Relaxed structures from a DFT study of these cases:
- Mg in place of one Al atom in the top plane of the Al-terminated Al3Ti(110) surface
- Mg in place of one Al atom 1.1 Å below the Al-terminated Al3Ti(110) surface
- Mg in place of one Al atom 4.0 Å below the Al-terminated Al3Ti(110) surface
- Mg in place of one Al atom 5.4 Å below the Al-terminated Al3Ti(110) surface

They can include metastable forms, forms that only their symmetry keeps from distorting, and reference structures, such as a clean host or a free molecule. Many lattices were held, and may come from another functional. Learned potentials proposed many of the starting structures, and made any amorphous part.

A slab (41 Al, 1 Mg and 12 Ti atoms), relaxed in rev-vdW-DF2 with the first 18 atoms held:
54
Lattice="9.1961 0 0 -4.0263 7.6053 0 0 0 24.3" pbc="T T F"
Al 4.598 0 5.5
Al 6.992 1.268 5.5
Al 0.191 2.535 5.5
Al 2.585 3.803 5.5
Al 4.979 5.07 5.5
Al -1.823 6.338 5.5
Ti 0 0 6.854
Al 2.394 1.268 6.854
Ti 4.789 2.535 6.854
Al -2.013 3.803 6.854
Ti 0.381 5.07 6.854
Al 2.776 6.338 6.854
Al 4.598 0 8.209
Al 6.992 1.268 8.209
Al 0.191 2.535 8.209
Al 2.585 3.803 8.209
Al 4.979 5.07 8.209
Al -1.823 6.338 8.209
Al 9.192 0.004 9.566
Ti 2.394 1.268 9.634
Al 4.793 2.53 9.565
Ti -2.011 3.802 9.634
Al 0.381 5.07 9.561
Ti 2.773 6.339 9.634
Al 4.597 0.001 10.934
Al 0.191 2.534 10.934
Al 2.587 3.801 10.931
Al 4.979 5.07 10.931
Al -1.825 6.339 10.931
Al 6.992 1.267 10.965
Ti 9.189 0 12.268
Al 2.394 1.267 12.321
Ti 4.794 2.535 12.268
Al -2.011 3.8 12.324
Ti 0.381 5.07 12.257
Al 2.772 6.34 12.324
Al 0.186 2.536 13.638
Al 2.589 3.793 13.631
Al 4.978 5.07 13.63
Al -1.828 6.347 13.631
Al 0.575 7.604 13.638
Al 6.991 1.268 13.734
Ti 2.393 1.267 15.03
Ti -2.003 3.834 15.025
Ti 2.764 6.307 15.025
Al 0.38 5.07 15.149
Al 0.004 0.008 15.163
Al 4.783 2.526 15.162
Al 0.219 2.57 16.286
Al 2.582 3.811 16.278
Al 4.978 5.07 16.297
Al -1.822 6.329 16.278
Al 0.541 7.57 16.286
Mg 6.991 1.267 16.71

A slab (41 Al, 1 Mg and 12 Ti atoms), relaxed in rev-vdW-DF2 with the first 18 atoms held:
54
Lattice="9.1961 0 0 -4.0263 7.6053 0 0 0 24.3" pbc="T T F"
Al 4.598 0 5.5
Al 6.992 1.268 5.5
Al 0.191 2.535 5.5
Al 2.585 3.803 5.5
Al 4.979 5.07 5.5
Al -1.823 6.338 5.5
Ti 0 0 6.854
Al 2.394 1.268 6.854
Ti 4.789 2.535 6.854
Al -2.013 3.803 6.854
Ti 0.381 5.07 6.854
Al 2.776 6.338 6.854
Al 4.598 0 8.209
Al 6.992 1.268 8.209
Al 0.191 2.535 8.209
Al 2.585 3.803 8.209
Al 4.979 5.07 8.209
Al -1.823 6.338 8.209
Al 0.381 5.07 9.545
Ti 2.395 1.268 9.64
Al 4.79 2.535 9.568
Ti -2.01 3.804 9.641
Ti 2.773 6.336 9.641
Al -4.027 7.605 9.568
Al 4.598 0.002 10.936
Al 6.993 1.268 10.936
Al 0.191 2.533 10.936
Al 2.587 3.801 10.936
Al 4.98 5.07 10.936
Al -1.824 6.34 10.936
Ti 0.382 5.07 12.215
Ti 0 0 12.277
Al 2.395 1.267 12.335
Ti 4.789 2.535 12.277
Al -2.01 3.804 12.338
Al 2.773 6.336 12.338
Al 6.992 1.268 13.646
Al 0.18 2.541 13.647
Al 2.587 3.815 13.647
Al 4.98 5.07 13.646
Al -1.824 6.326 13.647
Al 0.583 7.6 13.647
Ti 2.394 1.268 15.05
Ti 7.121 3.77 15.051
Ti 2.837 6.37 15.051
Al 0.013 0.007 15.203
Al 4.774 2.528 15.202
Mg 0.381 5.07 15.217
Al 4.608 0.03 16.315
Al 6.992 1.268 16.315
Al 0.18 2.505 16.315
Al 2.615 3.794 16.315
Al 4.979 5.07 16.315
Al -1.854 6.346 16.315

A slab (41 Al, 1 Mg and 12 Ti atoms), relaxed in rev-vdW-DF2 with the first 18 atoms held:
54
Lattice="9.1961 0 0 -4.0263 7.6053 0 0 0 24.3" pbc="T T F"
Al 4.598 0 5.5
Al 6.992 1.268 5.5
Al 0.191 2.535 5.5
Al 2.585 3.803 5.5
Al 4.979 5.07 5.5
Al -1.823 6.338 5.5
Ti 0 0 6.854
Al 2.394 1.268 6.854
Ti 4.789 2.535 6.854
Al -2.013 3.803 6.854
Ti 0.381 5.07 6.854
Al 2.776 6.338 6.854
Al 4.598 0 8.209
Al 6.992 1.268 8.209
Al 0.191 2.535 8.209
Al 2.585 3.803 8.209
Al 4.979 5.07 8.209
Al -1.823 6.338 8.209
Ti 2.392 1.266 9.648
Al 4.789 2.534 9.571
Ti -2.011 3.804 9.648
Al 0.386 5.072 9.573
Ti 2.775 6.338 9.577
Al 5.165 7.602 9.573
Al 6.998 1.26 10.941
Al 0.191 2.535 10.938
Al 2.579 3.81 10.941
Al 4.976 5.079 10.94
Al -1.822 6.338 10.938
Al 0.575 7.596 10.941
Ti 0.068 0.036 12.274
Al 2.421 1.282 12.341
Ti 4.788 2.535 12.276
Al 7.155 3.788 12.341
Ti 0.313 5.034 12.274
Mg 2.775 6.338 12.355
Al 6.998 1.265 13.674
Al 0.19 2.535 13.652
Al 2.578 3.805 13.674
Al 4.981 5.076 13.674
Al -1.823 6.338 13.652
Al 0.57 7.599 13.674
Ti 2.388 1.264 15.054
Ti -2.008 3.805 15.054
Al 4.788 2.534 15.19
Al 0.392 5.076 15.201
Ti 2.775 6.337 15.179
Al 5.158 7.599 15.202
Al 4.582 0.012 16.334
Al 6.99 1.287 16.335
Al 0.19 2.535 16.31
Al 2.587 3.782 16.334
Al 4.994 5.057 16.334
Al -1.823 6.337 16.31

A slab (41 Al, 1 Mg and 12 Ti atoms), relaxed in rev-vdW-DF2 with the first 18 atoms held:
54
Lattice="9.1961 0 0 -4.0263 7.6053 0 0 0 24.3" pbc="T T F"
Al 4.598 0 5.5
Al 6.992 1.268 5.5
Al 0.191 2.535 5.5
Al 2.585 3.803 5.5
Al 4.979 5.07 5.5
Al -1.823 6.338 5.5
Ti 0 0 6.854
Al 2.394 1.268 6.854
Ti 4.789 2.535 6.854
Al -2.013 3.803 6.854
Ti 0.381 5.07 6.854
Al 2.776 6.338 6.854
Al 4.598 0 8.209
Al 6.992 1.268 8.209
Al 0.191 2.535 8.209
Al 2.585 3.803 8.209
Al 4.979 5.07 8.209
Al -1.823 6.338 8.209
Al 0.003 0.004 9.579
Ti 2.421 1.25 9.624
Al 4.789 2.534 9.569
Ti 7.155 3.82 9.624
Al 0.378 5.065 9.579
Ti 2.775 6.338 9.638
Al 6.959 1.25 10.94
Al 2.618 3.82 10.94
Al 4.984 5.072 10.945
Al -1.823 6.337 10.945
Al 0.566 7.602 10.945
Mg 0.19 2.535 10.965
Al 2.388 1.263 12.34
Ti 4.788 2.535 12.28
Al -2.009 3.806 12.341
Ti 0.382 5.104 12.305
Al 2.775 6.338 12.339
Ti 5.167 7.572 12.305
Al 7.004 1.272 13.644
Al 2.571 3.799 13.643
Al 4.602 0.004 13.66
Al 0.189 2.536 13.711
Al 4.973 5.067 13.66
Al -1.824 6.338 13.657
Ti 2.397 1.266 15.07
Ti 7.177 3.806 15.07
Ti 2.774 6.339 15.058
Al 4.787 2.537 15.202
Al 0.376 5.075 15.218
Al -4.026 7.604 15.218
Al 4.599 0.004 16.314
Al 6.993 1.268 16.306
Al 0.188 2.537 16.34
Al 2.58 3.805 16.305
Al 4.974 5.07 16.314
Al -1.825 6.339 16.316
